Relaxed structures from a DFT study of a Si dangling bond (backed by three Si) near the interface of HfO2 on Si(001)

They can include metastable forms and reference structures, such as a clean host or a free molecule. Learned potentials proposed many of the starting structures, and made any amorphous part.

A reaction's end (H5Hf39O91Si104, net moment 1 μB), relaxed in r2SCAN under constraints:
239
Lattice="10.8885 0 0 0 10.8885 0 -0.3885 -0.5417 31.6355" pbc="T T T"
O 1.336 9.447 0.14
O 1.194 4.223 0.238
Si 7.671 8.492 0.366
Si 0.15 10.555 0.394
Si 5.41 10.83 0.365
Si 2.402 3.144 0.53
Si 10.861 5.249 0.635
Si 2.406 8.319 0.673
Si 5.861 5.045 0.77
Si 7.475 3.337 1.001
Si 1.231 1.397 1.674
Si 9.338 9.557 1.714
Si 3.963 9.609 1.834
Si 6.55 1.414 1.858
Si 3.979 4.173 1.917
Si 1.142 6.831 1.936
Si 6.711 6.907 1.883
Si 9.36 4.149 2.027
Si 8.018 0.055 3.128
Si 2.571 0.097 3.157
Si 10.76 2.681 3.188
Si 5.292 8.222 3.213
Si 10.644 8.222 3.205
Si 5.225 2.734 3.286
Si 2.586 5.517 3.252
Si 8.062 5.598 3.324
Si 1.18 9.598 4.512
Si 6.671 9.591 4.543
Si 3.876 1.394 4.637
Si 9.363 1.378 4.556
Si 1.218 4.096 4.555
Si 6.638 4.148 4.568
Si 3.921 6.881 4.606
Si 9.394 6.91 4.692
Si 5.292 0.031 5.929
Si 10.714 0.03 5.928
Si 8.008 2.766 5.912
Si 10.764 5.474 5.943
Si 2.531 8.236 5.92
Si 2.539 2.767 5.978
Si 5.276 5.491 5.953
Si 7.993 8.258 5.978
Si 1.172 1.396 7.303
Si 6.65 1.399 7.298
Si 3.919 4.126 7.328
Si 9.377 4.115 7.281
Si 1.216 6.841 7.318
Si 6.64 6.861 7.303
Si 3.92 9.562 7.285
Si 9.366 9.582 7.338
Si 2.557 0.034 8.634
Si 8.018 5.485 8.629
Si 7.999 0.044 8.695
Si 5.287 2.749 8.673
Si 10.717 2.759 8.665
Si 2.566 5.48 8.702
Si 5.261 8.194 8.661
Si 10.719 8.19 8.677
Si 3.897 1.377 10.022
Si 9.373 1.409 10.04
Si 6.671 4.133 9.998
Si 9.364 6.808 10.038
Si 6.613 9.547 10.036
Si 1.224 9.552 10.009
Si 1.191 4.097 10.052
Si 3.947 6.828 10.06
Si -0.122 0.039 11.361
Si 5.237 0.016 11.396
Si 2.553 2.724 11.416
Si 8.027 2.798 11.372
Si 5.312 5.439 11.403
Si 10.727 5.455 11.423
Si 7.95 8.134 11.378
Si 2.57 8.193 11.388
Si 9.362 9.532 12.607
Si 6.595 1.469 12.654
Si 1.206 1.367 12.817
Si 3.95 4.067 12.76
Si 9.374 4.103 12.819
Si 1.254 6.8 12.75
Si 6.635 6.764 12.831
Si 3.896 9.528 12.802
Si 7.992 0.075 13.837
Si 10.696 8.175 13.975
Si 2.651 5.435 14.137
Si 2.561 0.006 14.21
Si 5.29 2.729 14.174
Si -0.121 2.764 14.193
Si 8.003 5.399 14.241
Si 5.221 8.115 14.157
Si 6.691 9.607 15.176
Si 9.244 1.357 15.325
Si 9.49 6.785 15.438
Si 1.138 9.443 15.434
Si 3.991 1.316 15.597
Si 1.322 4.096 15.566
Si 6.612 4.051 15.666
Si 3.935 6.758 15.666
Si 8.128 8.356 16.448
Si 10.359 -0.249 16.551
Si 1.99 7.647 16.681
Si 5.572 -0.024 16.792
Si 7.689 2.3 16.838
Si 0.351 5.878 16.758
Si 2.94 2.959 16.933
Si 5.141 5.239 17.147
O 9.204 9.515 17.198
O 6.664 1.091 17.364
O 7.017 7.675 17.382
O 4.011 4.072 17.566
O 10.644 0.443 18.027
H 8.411 2.824 18.024
O 5.024 9.865 18.014
H 2.165 8.107 18.078
O 2.455 2.247 18.333
O -0.012 5.42 18.273
O 5.699 5.823 18.592
Hf 5.981 7.944 19.082
Hf 9.293 10.198 19.271
Hf 1.054 1.379 19.499
O 7.73 8.988 19.46
O 1.697 10.26 19.543
O 3.873 7.79 19.61
Hf 3.669 9.919 19.714
O 10.637 2.827 19.849
O 5.998 3.202 19.772
O 8.538 6.14 19.828
O 8.125 0.829 19.914
Hf 10.091 4.828 19.988
O 4.519 0.925 20.081
O 10.168 8.691 20.228
Hf 4.108 3.048 20.308
O 2.564 4.401 20.506
Hf 6.82 4.92 20.483
O 5.445 9.484 20.645
O 8.507 3.736 20.693
O 10.523 0.335 20.772
Hf 6.377 0.468 20.901
O 6.522 7.154 20.905
O 2.197 1.869 21.116
Hf 3.25 6.433 21.085
O 4.844 4.98 21.186
Hf 8.476 7.802 21.152
Hf 9.199 1.953 21.394
O 0.408 5.215 21.511
Hf 0.876 9.52 21.473
O 1.506 7.569 21.571
O 2.952 10.017 21.655
O 7.571 9.844 21.915
O 7.245 1.824 22.175
O 4.356 2.641 22.34
Hf 1.628 3.683 22.269
O 9.151 6.239 22.363
O 4.251 7.46 22.374
O -0.231 2.755 22.584
O 6.928 4.79 22.556
O 10.111 8.628 22.737
Hf 5.654 8.729 22.675
O 5.354 0.079 22.79
Hf 3.321 0.748 22.832
O 3.037 5.218 22.948
Hf 0.173 6.674 23.004
O 9.261 0.667 23.272
Hf 5.055 4.409 23.324
O 7.489 7.929 23.302
O 0.977 10.472 23.303
O 2.056 2.129 23.658
Hf 8.664 9.691 23.694
O 0.848 4.938 24.04
Hf 7.849 5.961 23.988
Hf 0.211 1.369 24.09
Hf 6.725 1.442 24.102
O 1.629 7.592 24.337
O 5.716 5.993 24.458
O 3.214 10.385 24.461
O 6.244 3.255 24.699
O 5.107 8.59 24.693
O 9.938 6.61 24.81
Hf 2.632 5.837 24.943
O 6.864 -0.386 24.974
O 3.752 4.119 25.13
O 8.603 4.416 25.119
O 4.806 1.313 25.16
Hf 1.594 9.438 25.286
O 0.249 2.782 25.535
O 8.243 1.617 25.572
O 9.087 9.508 25.619
O 0.712 0.306 25.803
Hf 10.519 4.714 25.754
Hf 4.747 10.272 25.826
O 7.639 6.945 25.857
Hf 5.672 7.214 26.12
Hf 4.447 2.829 26.484
O 1.394 5.577 26.521
O 3.647 6.767 26.453
Hf 7.682 3.3 26.59
Hf 9.404 7.667 26.582
O 0.395 8.503 26.814
O 3.039 9.353 26.764
Hf 7.899 -0.167 26.942
O 5.855 4.304 26.929
O 6.183 9.115 27.01
Hf 0.389 1.757 27.341
O 2.495 2.687 27.318
O 9.654 3.343 27.335
O 6.59 1.668 27.357
O 9.852 5.896 27.49
O 4.354 0.392 27.748
O 9.706 0.446 27.768
Hf 2.225 6.723 28.049
O 8.826 8.831 28.147
O 6.127 6.76 28.154
O 1.345 0.197 28.507
O 3.591 5.381 28.736
Hf -0.169 9.718 28.68
Hf 3.107 9.943 28.73
O 4.651 2.992 28.758
O 7.711 4.176 28.804
O 6.968 -0.34 28.915
Hf 5.637 4.968 28.882
O 0.501 2.944 29.05
Hf 10.135 4.58 29.011
O 1.634 8.475 29.026
Hf 2.477 3.615 29.11
O 1.145 5.377 29.136
Hf 6.451 8.563 29.129
Hf 5.654 1.201 29.174
O 4.462 8.589 29.235
H 7.654 3.398 29.432
O 7.24 2.043 30.211
H 7.984 1.43 30.29
O 7.56 7.463 30.484
O 10.149 10.275 30.504
O 4.492 0.082 30.569
O 2.732 2.461 30.711
O 5.39 4.87 30.825
O 9.726 5.082 30.879
H 2.656 7.088 31.153
O 6.167 9.164 31.513

A reaction's end (H5Hf39O91Si104, net moment 1 μB), relaxed in r2SCAN:
239
Lattice="10.8885 0 0 0 10.8885 0 -0.3885 -0.5417 31.6355" pbc="T T T"
O 1.183 4.2 0.232
O 1.296 9.419 0.151
H 6.696 3.872 0.274
Si 7.668 8.471 0.384
Si 0.13 10.545 0.397
Si 5.404 10.786 0.402
Si 2.387 3.125 0.536
Si 7.705 2.858 0.627
Si 10.855 5.23 0.618
Si 2.378 8.273 0.633
Si 5.072 5.811 0.667
Si 1.226 1.37 1.677
Si 9.335 9.526 1.725
Si 3.938 9.548 1.816
Si 6.556 1.319 1.911
Si 9.327 4.017 1.886
Si 3.938 4.18 1.918
Si 1.141 6.79 1.929
Si 6.65 6.941 1.893
Si 2.56 0.052 3.139
Si 8.019 -0.014 3.177
Si 10.736 2.648 3.168
Si 5.239 2.739 3.244
Si 7.989 5.472 3.191
Si 10.64 8.18 3.192
Si 2.55 5.483 3.282
Si 5.277 8.241 3.26
Si 1.169 9.561 4.507
Si 9.363 1.345 4.561
Si 3.885 1.369 4.586
Si 1.181 4.058 4.559
Si 6.623 4.114 4.566
Si 9.346 6.806 4.587
Si 3.905 6.858 4.607
Si 6.66 9.566 4.596
Si 5.28 0.027 5.937
Si 10.713 -0.006 5.926
Si 2.537 2.725 5.947
Si 8 2.734 5.907
Si 10.725 5.439 5.922
Si 5.263 5.465 5.944
Si 2.518 8.21 5.922
Si 7.99 8.17 5.942
Si 1.178 1.358 7.293
Si 6.641 1.381 7.302
Si 3.906 4.089 7.309
Si 9.362 4.085 7.279
Si 1.191 6.809 7.298
Si 6.633 6.819 7.301
Si 3.909 9.542 7.28
Si 9.36 9.521 7.306
Si 2.553 0.006 8.637
Si 10.719 2.729 8.648
Si 8.009 5.453 8.632
Si 5.258 8.17 8.649
Si 7.995 -0.001 8.667
Si 5.278 2.729 8.672
Si 2.551 5.45 8.679
Si 10.713 8.159 8.671
Si 3.893 1.353 10.02
Si 9.371 1.372 10.015
Si 1.185 4.071 10.041
Si 6.661 4.109 10
Si 3.936 6.802 10.04
Si 9.357 6.782 10.033
Si 1.217 9.525 10.004
Si 6.609 9.52 10.026
Si -0.126 0.015 11.353
Si 5.237 -0.006 11.39
Si 2.549 2.704 11.409
Si 8.027 2.767 11.357
Si 5.304 5.423 11.395
Si 10.725 5.433 11.415
Si 7.948 8.113 11.373
Si 2.568 8.169 11.379
Si 6.596 1.447 12.648
Si 9.359 9.513 12.603
Si 1.251 6.781 12.743
Si 1.203 1.346 12.809
Si 3.946 4.05 12.752
Si 9.372 4.079 12.807
Si 6.63 6.748 12.824
Si 3.894 9.507 12.795
Si 7.994 0.057 13.835
Si 10.697 8.161 13.97
Si 2.65 5.421 14.129
Si 2.562 -0.011 14.204
Si -0.119 2.747 14.185
Si 5.293 2.716 14.163
Si 8.003 5.384 14.228
Si 5.223 8.103 14.154
Si 6.692 9.595 15.177
Si 9.247 1.343 15.32
Si 9.487 6.774 15.431
Si 1.137 9.431 15.431
Si 3.992 1.307 15.586
Si 1.322 4.085 15.556
Si 6.612 4.044 15.656
Si 3.934 6.745 15.658
Si 8.134 8.351 16.453
Si 10.361 -0.259 16.556
Si 0.35 5.868 16.749
Si 1.99 7.634 16.676
Si 5.575 -0.024 16.788
Si 7.695 2.298 16.828
Si 2.942 2.954 16.923
Si 5.144 5.237 17.143
O 9.208 9.507 17.202
O 6.668 1.092 17.353
O 7.024 7.676 17.389
O 4.017 4.063 17.555
O 10.645 0.44 18.026
H 8.417 2.823 18.013
O 5.028 9.877 18.013
H 2.171 8.085 18.075
O 2.446 2.245 18.315
O -0.01 5.415 18.262
O 5.701 5.825 18.581
Hf 5.989 7.96 19.09
Hf 9.292 10.213 19.285
Hf 1.056 1.39 19.501
O 7.736 9 19.466
O 3.888 7.814 19.613
O 1.708 10.273 19.552
Hf 3.684 9.94 19.723
O 10.635 2.835 19.841
O 6.014 3.2 19.798
O 8.56 6.154 19.84
O 8.126 0.844 19.931
Hf 10.106 4.838 19.992
O 4.516 0.948 20.099
O 10.168 8.71 20.246
Hf 4.113 3.075 20.316
O 2.569 4.43 20.508
Hf 6.837 4.937 20.486
O 8.523 3.754 20.707
O 5.46 9.518 20.658
O 10.529 0.349 20.777
Hf 6.379 0.515 20.933
O 6.534 7.161 20.888
O 2.191 1.89 21.111
Hf 3.269 6.46 21.097
O 4.854 5.002 21.173
Hf 8.475 7.818 21.167
Hf 9.215 1.97 21.409
O 0.413 5.237 21.516
Hf 0.887 9.54 21.482
O 1.519 7.591 21.574
O 2.97 10.014 21.659
O 7.567 9.88 21.939
O 7.273 1.854 22.203
O 4.33 2.681 22.336
Hf 1.65 3.718 22.282
O 9.165 6.275 22.385
O 4.284 7.488 22.38
O 6.94 4.852 22.55
O -0.213 2.78 22.591
Hf 5.662 8.78 22.706
O 5.35 0.133 22.823
Hf 3.306 0.765 22.812
O 10.136 8.671 22.761
O 3.05 5.264 22.95
Hf 0.184 6.704 23.009
O 1.044 -0.358 23.294
O 9.29 0.685 23.295
Hf 5.074 4.444 23.321
O 7.493 7.952 23.304
O 2.08 2.167 23.662
Hf 8.671 9.715 23.718
O 0.869 4.976 24.041
Hf 7.864 5.983 24.017
Hf 0.238 1.403 24.104
Hf 6.78 1.493 24.151
O 1.646 7.649 24.34
O 3.265 -0.402 24.503
O 5.73 6.018 24.483
O 6.239 3.309 24.631
O 5.119 8.624 24.718
O 9.962 6.634 24.818
Hf 2.647 5.905 24.948
O 6.888 -0.365 25.007
O 3.738 4.165 25.134
O 8.613 4.449 25.167
O 4.926 1.37 25.349
Hf 1.646 9.488 25.307
O 0.316 2.81 25.546
O 8.252 1.657 25.6
O 9.115 9.534 25.633
O 0.742 0.336 25.812
Hf 10.55 4.733 25.762
O 7.663 6.995 25.869
Hf 4.805 10.301 25.864
Hf 5.687 7.229 26.147
Hf 4.408 2.928 26.513
O 1.426 5.598 26.524
O 3.657 6.819 26.462
Hf 9.448 7.689 26.583
Hf 7.73 3.342 26.698
O 0.422 8.572 26.815
O 3.086 9.433 26.794
O 5.866 4.3 26.933
Hf 7.958 -0.157 27.002
O 6.2 9.126 27.056
O 9.721 3.338 27.312
Hf 0.425 1.784 27.367
O 2.517 2.7 27.386
O 9.897 5.916 27.487
O 6.833 1.663 27.567
O 9.762 0.45 27.79
O 4.469 0.387 27.864
Hf 2.265 6.671 28.1
O 6.121 6.751 28.165
O 8.882 8.842 28.162
O 1.386 0.21 28.545
O 7.793 4.263 28.72
O 3.623 5.326 28.713
Hf -0.12 9.717 28.691
O 4.772 2.983 28.83
Hf 3.134 9.949 28.766
Hf 5.851 4.905 28.921
O 7.032 -0.379 29
Hf 10.016 4.564 29.001
O 1.668 8.481 29.034
O 0.477 2.956 29.083
Hf 5.725 1.191 29.214
Hf 2.454 3.647 29.167
O 1.135 5.366 29.152
Hf 6.449 8.539 29.151
O 4.473 8.589 29.304
H 8.154 0.951 30.525
O 7.55 7.426 30.509
O 10.123 10.301 30.519
O 4.535 0.1 30.637
O 7.515 1.671 30.679
O 2.744 2.448 30.738
O 5.32 4.992 30.846
O 9.725 5.12 30.89
H 2.575 7.092 31.064
O 6.184 9.152 31.551

A reaction's end (H5Hf39O91Si104, net moment 1 μB), relaxed in r2SCAN:
239
Lattice="10.8885 0 0 0 10.8885 0 -0.3885 -0.5417 31.6355" pbc="T T T"
O 1.453 9.369 0.14
O 1.174 4.155 0.274
Si 7.597 8.406 0.353
Si 0.277 10.481 0.363
Si 5.319 10.705 0.413
Si 2.41 3.107 0.539
H 8.807 0.087 0.646
Si 7.405 3.218 0.724
Si 10.859 5.206 0.653
Si 2.453 8.204 0.712
Si 5.805 5.023 0.751
Si 9.216 9.722 1.509
Si 1.254 1.336 1.687
Si 6.512 1.356 1.822
Si 9.281 4.033 1.904
Si 3.948 4.156 1.943
Si 6.694 6.835 1.905
Si 3.936 9.519 1.922
Si 1.115 6.783 1.964
Si 10.708 2.617 3.133
Si 2.55 0.038 3.195
Si 7.95 0.009 3.16
Si 10.623 8.208 3.191
Si 5.197 2.686 3.267
Si 2.553 5.475 3.287
Si 8.044 5.489 3.286
Si 5.291 8.149 3.259
Si 9.339 1.327 4.546
Si 1.167 4.031 4.533
Si 1.146 9.549 4.529
Si 3.873 1.344 4.635
Si 6.617 4.082 4.566
Si 3.898 6.827 4.631
Si 9.374 6.84 4.636
Si 6.649 9.53 4.58
Si 5.273 -0.015 5.945
Si 10.684 -0.015 5.93
Si 7.991 2.714 5.91
Si 10.741 5.424 5.925
Si 2.509 8.192 5.93
Si 2.513 2.717 5.957
Si 5.258 5.43 5.953
Si 7.985 8.178 5.964
Si 1.151 1.351 7.293
Si 6.633 1.354 7.3
Si 3.891 4.073 7.318
Si 9.353 4.076 7.271
Si 1.191 6.792 7.309
Si 6.622 6.806 7.297
Si 3.894 9.523 7.29
Si 9.345 9.521 7.326
Si 2.534 -0.003 8.631
Si 10.699 2.722 8.649
Si 8.001 5.444 8.624
Si 5.245 8.152 8.649
Si 7.981 -0.008 8.683
Si 5.265 2.706 8.667
Si 2.547 5.438 8.69
Si 10.703 8.146 8.671
Si 3.876 1.339 10.016
Si 9.355 1.369 10.02
Si 1.169 4.061 10.039
Si 6.649 4.098 9.986
Si 3.926 6.793 10.044
Si 9.344 6.772 10.03
Si 1.203 9.517 9.999
Si 6.591 9.506 10.027
Si -0.14 0.008 11.346
Si 5.216 -0.022 11.386
Si 2.532 2.693 11.402
Si 8.009 2.764 11.353
Si 5.296 5.413 11.386
Si 10.712 5.424 11.411
Si 7.935 8.104 11.368
Si 2.554 8.166 11.374
Si 6.574 1.439 12.632
Si 9.346 9.508 12.593
Si 3.929 4.047 12.733
Si 1.234 6.782 12.732
Si 1.186 1.337 12.801
Si 9.358 4.072 12.801
Si 6.616 6.742 12.815
Si 3.875 9.498 12.797
Si 7.98 0.058 13.815
Si 10.681 8.158 13.964
Si 5.264 2.706 14.139
Si 2.64 5.426 14.105
Si 2.535 -0.019 14.199
Si -0.134 2.738 14.178
Si 7.99 5.381 14.213
Si 5.211 8.096 14.151
Si 6.679 9.602 15.156
Si 9.234 1.33 15.311
Si 9.466 6.772 15.419
Si 1.115 9.426 15.434
Si 1.308 4.1 15.526
Si 3.959 1.31 15.57
Si 6.591 4.029 15.612
Si 3.918 6.734 15.651
Si 8.107 8.347 16.436
Si 10.322 -0.282 16.56
Si 0.335 5.872 16.729
Si 1.978 7.628 16.67
Si 5.55 -0.01 16.755
Si 7.676 2.3 16.798
Si 2.91 2.967 16.898
Si 5.142 5.208 17.111
O 9.174 9.49 17.2
O 6.63 1.114 17.337
O 6.97 7.65 17.324
O 4.029 4.023 17.576
O 10.587 0.427 18.023
H 8.374 2.846 17.988
O 5.001 9.89 17.961
H 2.156 8.064 18.073
O -0.014 5.417 18.239
O 2.355 2.323 18.294
O 5.737 5.754 18.538
Hf 5.977 7.993 19.04
Hf 9.229 10.223 19.31
O 7.723 8.969 19.402
Hf 0.997 1.392 19.462
O 1.675 10.289 19.535
O 3.911 7.881 19.576
Hf 3.679 9.992 19.701
O 10.575 2.833 19.784
O 8.577 6.138 19.844
O 8.085 0.891 19.883
O 4.33 1.055 19.931
O 5.976 3.006 20.029
Hf 10.117 4.85 19.979
Hf 3.942 3.162 20.202
O 10.12 8.735 20.301
Hf 6.833 4.945 20.446
O 2.486 4.553 20.483
O 5.495 9.719 20.615
O 8.507 3.767 20.662
O 6.521 7.118 20.75
O 10.49 0.369 20.78
Hf 6.246 0.891 20.772
O 2.088 1.964 21.07
O 4.82 5.053 21.055
Hf 3.343 6.611 21.136
Hf 8.389 7.838 21.169
Hf 9.213 1.998 21.385
O 0.359 5.271 21.549
Hf 0.864 9.573 21.472
O 1.528 7.639 21.57
O 2.955 10.062 21.63
O 7.637 9.882 21.877
O 7.311 1.933 22.188
O 4.051 2.873 22.238
Hf 1.672 3.803 22.286
O 4.426 7.665 22.329
O 9.152 6.34 22.413
O 6.909 4.922 22.497
O 5.248 0.456 22.64
O -0.218 2.825 22.556
Hf 3.203 0.859 22.744
Hf 5.71 9.106 22.754
O 3.041 5.432 22.934
O 10.203 8.728 22.85
Hf 0.177 6.761 22.999
Hf 5.018 4.526 23.222
O 7.431 7.953 23.241
O 1.087 -0.244 23.254
O 9.247 0.755 23.368
O 2.047 2.256 23.686
Hf 8.635 9.752 23.705
Hf 7.854 5.996 24.013
Hf 0.213 1.479 24.085
Hf 6.789 1.482 24.099
O 0.878 5.036 24.07
O 1.657 7.726 24.333
O 5.962 3.235 24.42
O 6.704 10.352 24.424
O 3.317 -0.257 24.489
O 5.751 5.988 24.505
O 9.955 6.65 24.84
O 4.991 8.589 24.754
Hf 2.625 5.991 24.957
O 3.683 4.253 25.095
O 8.565 4.417 25.229
Hf 1.668 9.576 25.25
O 0.245 2.862 25.54
O 5.152 1.31 25.591
O 8.05 1.536 25.722
O 8.878 9.605 25.697
O 0.738 0.403 25.787
Hf 10.535 4.809 25.778
O 7.676 7.039 25.832
Hf 4.778 10.263 25.917
Hf 5.702 7.247 26.086
Hf 4.439 2.993 26.384
O 3.692 6.832 26.483
O 1.427 5.688 26.569
Hf 9.428 7.761 26.569
O 0.361 8.707 26.703
O 3.046 9.479 26.776
Hf 7.842 3.255 26.857
O 6.001 4.183 26.898
O 6.243 9.169 27.049
Hf 8.033 -0.173 27.297
Hf 0.509 1.828 27.348
O 2.541 2.693 27.306
O 9.806 3.41 27.389
O 9.891 5.989 27.537
O 9.829 0.514 27.848
O 4.521 0.285 27.945
O 7.071 1.634 27.927
Hf 2.414 6.713 28.13
O 6.166 6.699 28.105
O 8.936 8.907 28.203
O 1.463 0.234 28.517
Hf -0.037 9.723 28.645
O 4.742 2.932 28.73
O 3.727 5.284 28.663
Hf 3.14 9.96 28.814
O 7.795 4.142 28.876
Hf 5.848 4.872 28.89
Hf 10.223 4.645 29.041
O 1.639 8.472 28.989
O 0.599 2.977 29.087
Hf 2.579 3.604 29.127
O 6.948 -0.485 29.189
O 1.275 5.382 29.198
O 4.313 8.352 29.154
Hf 6.308 8.458 29.164
Hf 5.716 1.16 29.306
H 7.512 3.032 30.061
O 7.453 7.355 30.472
O 10.32 10.231 30.488
O 4.386 -0.075 30.614
O 7.091 2.33 30.675
O 2.806 2.457 30.755
O 5.356 4.864 30.812
O 9.781 5.136 30.906
H 2.744 6.963 31.219
O 5.984 8.972 31.537

A reaction's end (H5Hf39O91Si104, net moment 1 μB), relaxed in r2SCAN:
239
Lattice="10.8885 0 0 0 10.8885 0 -0.3885 -0.5417 31.6355" pbc="T T T"
O 1.309 9.372 0.124
O 1.153 4.154 0.249
Si 7.641 8.393 0.39
Si 0.164 10.526 0.39
Si 5.358 10.712 0.432
Si 2.393 3.11 0.54
Si 10.867 5.241 0.646
Si 7.42 3.215 0.737
Si 5.812 5.015 0.699
Si 2.372 8.245 0.671
Si 1.237 1.347 1.684
Si 9.333 9.505 1.68
Si 6.545 1.348 1.822
Si 3.965 4.148 1.914
Si 9.28 4.059 1.901
Si 6.689 6.816 1.897
Si 3.911 9.518 1.871
Si 1.146 6.774 1.978
Si 8.021 0.004 3.102
Si 10.716 2.644 3.13
Si 2.551 0.041 3.173
Si 5.274 8.149 3.222
Si 10.63 8.184 3.196
Si 5.227 2.699 3.253
Si 2.592 5.475 3.279
Si 8.048 5.499 3.292
Si 9.356 1.335 4.532
Si 1.188 4.044 4.523
Si 6.664 9.542 4.517
Si 1.157 9.55 4.519
Si 3.884 1.346 4.61
Si 6.63 4.089 4.567
Si 3.916 6.833 4.63
Si 9.382 6.836 4.648
Si 5.294 -0.013 5.909
Si 10.698 -0.008 5.918
Si 2.528 2.721 5.94
Si 8.003 2.712 5.901
Si 10.756 5.428 5.922
Si 2.518 8.196 5.921
Si 7.985 8.196 5.94
Si 5.272 5.438 5.952
Si 1.167 1.356 7.282
Si 6.641 1.354 7.285
Si 3.9 4.077 7.309
Si 9.368 4.076 7.261
Si 1.202 6.798 7.304
Si 6.636 6.819 7.287
Si 3.912 9.529 7.269
Si 9.35 9.531 7.311
Si 2.551 0.001 8.616
Si 10.713 2.725 8.641
Si 8.015 5.45 8.611
Si 5.255 8.159 8.639
Si 7.989 -0.003 8.673
Si 5.275 2.708 8.655
Si 2.556 5.442 8.683
Si 10.709 8.153 8.658
Si 3.886 1.343 10.007
Si 9.364 1.373 10.01
Si 1.179 4.066 10.033
Si 6.659 4.104 9.972
Si 3.935 6.799 10.035
Si 9.354 6.777 10.021
Si 1.213 9.523 9.984
Si 6.6 9.512 10.018
Si -0.131 0.013 11.335
Si 8.017 2.77 11.343
Si 5.225 -0.017 11.379
Si 2.541 2.697 11.394
Si 5.305 5.417 11.375
Si 10.72 5.429 11.404
Si 7.943 8.108 11.36
Si 2.561 8.171 11.364
Si 6.581 1.445 12.626
Si 9.354 9.513 12.584
Si 3.937 4.051 12.725
Si 1.242 6.788 12.725
Si 1.193 1.342 12.794
Si 9.364 4.077 12.794
Si 6.623 6.746 12.807
Si 3.881 9.503 12.79
Si 7.987 0.062 13.809
Si 10.687 8.164 13.957
Si 5.27 2.711 14.134
Si 2.647 5.431 14.098
Si 5.216 8.099 14.143
Si 2.54 -0.014 14.194
Si -0.128 2.742 14.171
Si 7.994 5.385 14.207
Si 6.683 9.607 15.151
Si 9.24 1.333 15.306
Si 9.469 6.779 15.412
Si 1.118 9.432 15.431
Si 1.314 4.106 15.518
Si 3.963 1.316 15.568
Si 6.595 4.035 15.61
Si 3.924 6.738 15.646
Si 8.109 8.351 16.433
Si 10.323 -0.279 16.56
Si 0.339 5.878 16.72
Si 1.983 7.633 16.663
Si 5.553 -0.006 16.751
Si 7.681 2.303 16.792
Si 2.911 2.973 16.896
Si 5.145 5.213 17.111
O 9.175 9.494 17.2
O 6.634 1.118 17.332
O 6.973 7.658 17.325
O 4.031 4.028 17.58
O 10.584 0.429 18.024
H 8.379 2.848 17.983
O 5.005 9.896 17.961
H 2.16 8.067 18.067
O -0.013 5.423 18.229
O 2.35 2.331 18.293
O 5.741 5.762 18.539
Hf 5.981 8 19.041
Hf 9.227 10.226 19.311
O 7.725 8.971 19.407
Hf 0.993 1.393 19.462
O 1.671 10.291 19.537
O 3.913 7.889 19.574
Hf 3.677 9.995 19.699
O 10.568 2.834 19.779
O 8.576 6.145 19.849
O 8.075 0.891 19.882
O 4.319 1.062 19.927
O 5.969 3.01 20.028
Hf 10.113 4.855 19.966
Hf 3.93 3.169 20.191
O 10.12 8.737 20.302
Hf 6.83 4.958 20.446
O 2.474 4.557 20.479
O 8.5 3.77 20.648
O 5.498 9.732 20.615
O 10.481 0.374 20.787
Hf 6.235 0.912 20.766
O 6.522 7.133 20.761
O 4.813 5.059 21.044
O 2.081 1.965 21.067
Hf 3.333 6.615 21.131
Hf 8.394 7.851 21.186
Hf 9.203 2.009 21.374
O 0.341 5.266 21.545
Hf 0.859 9.567 21.472
O 1.517 7.634 21.576
O 2.954 10.06 21.628
O 7.652 9.864 21.892
O 7.311 1.937 22.182
O 4.043 2.878 22.226
Hf 1.664 3.804 22.285
O 4.419 7.665 22.325
O 9.139 6.338 22.425
O 6.903 4.93 22.494
O 5.252 0.468 22.642
O -0.227 2.81 22.555
Hf 3.204 0.857 22.739
Hf 5.715 9.099 22.741
O 3.032 5.438 22.92
O 10.186 8.723 22.854
Hf 0.159 6.751 23.007
O 1.075 -0.255 23.249
Hf 5.013 4.524 23.208
O 7.423 7.947 23.268
O 9.195 0.769 23.45
O 2.046 2.247 23.676
Hf 8.628 9.732 23.748
Hf 7.844 5.991 24.027
Hf 0.213 1.464 24.075
Hf 6.799 1.468 24.095
O 0.867 5.03 24.061
O 1.637 7.724 24.338
O 5.958 3.219 24.393
O 6.681 10.339 24.418
O 3.309 -0.266 24.487
O 5.739 5.975 24.515
O 4.98 8.575 24.746
Hf 2.62 5.992 24.941
O 9.942 6.636 24.859
O 3.666 4.242 25.05
O 8.554 4.385 25.211
Hf 1.673 9.558 25.268
O 0.273 2.843 25.528
O 5.146 1.308 25.591
O 8.861 9.578 25.737
O 0.726 0.37 25.776
O 7.935 1.478 25.835
Hf 10.524 4.779 25.792
O 7.662 7.009 25.864
Hf 4.804 10.253 25.89
Hf 5.681 7.241 26.095
Hf 4.403 2.991 26.345
O 1.42 5.642 26.537
O 3.661 6.828 26.481
Hf 9.422 7.715 26.615
O 0.361 8.682 26.744
O 3.075 9.476 26.782
Hf 7.816 3.286 26.861
O 5.947 4.159 26.89
O 6.246 9.18 27.049
Hf 8.038 -0.159 27.345
Hf 0.529 1.8 27.329
O 2.568 2.652 27.296
O 9.795 3.333 27.355
O 9.906 5.927 27.542
O 4.542 0.298 27.946
O 9.859 0.472 27.871
Hf 2.322 6.625 28.119
O 6.117 6.724 28.108
O 7.234 1.73 28.186
O 8.933 8.877 28.249
O 1.469 0.189 28.535
O 3.702 5.264 28.624
O 7.821 4.365 28.714
Hf -0.035 9.695 28.7
O 4.764 2.926 28.787
Hf 3.153 9.907 28.8
Hf 5.856 4.884 28.877
O 0.64 2.914 29.044
O 1.664 8.437 29.003
Hf 2.573 3.582 29.127
Hf 10.09 4.508 29.096
O 6.951 -0.469 29.196
O 1.236 5.299 29.18
Hf 6.372 8.456 29.183
Hf 5.645 1.148 29.308
O 4.398 8.428 29.271
H 8.46 2.256 29.548
O 9.201 2.564 30.108
H 9.819 1.818 30.151
O 7.491 7.357 30.504
O 10.238 10.359 30.512
O 4.429 -0.035 30.649
O 2.795 2.444 30.762
O 5.326 4.933 30.788
O 9.839 5.273 30.919
H 2.64 7.016 31.16
O 6.09 9.026 31.592
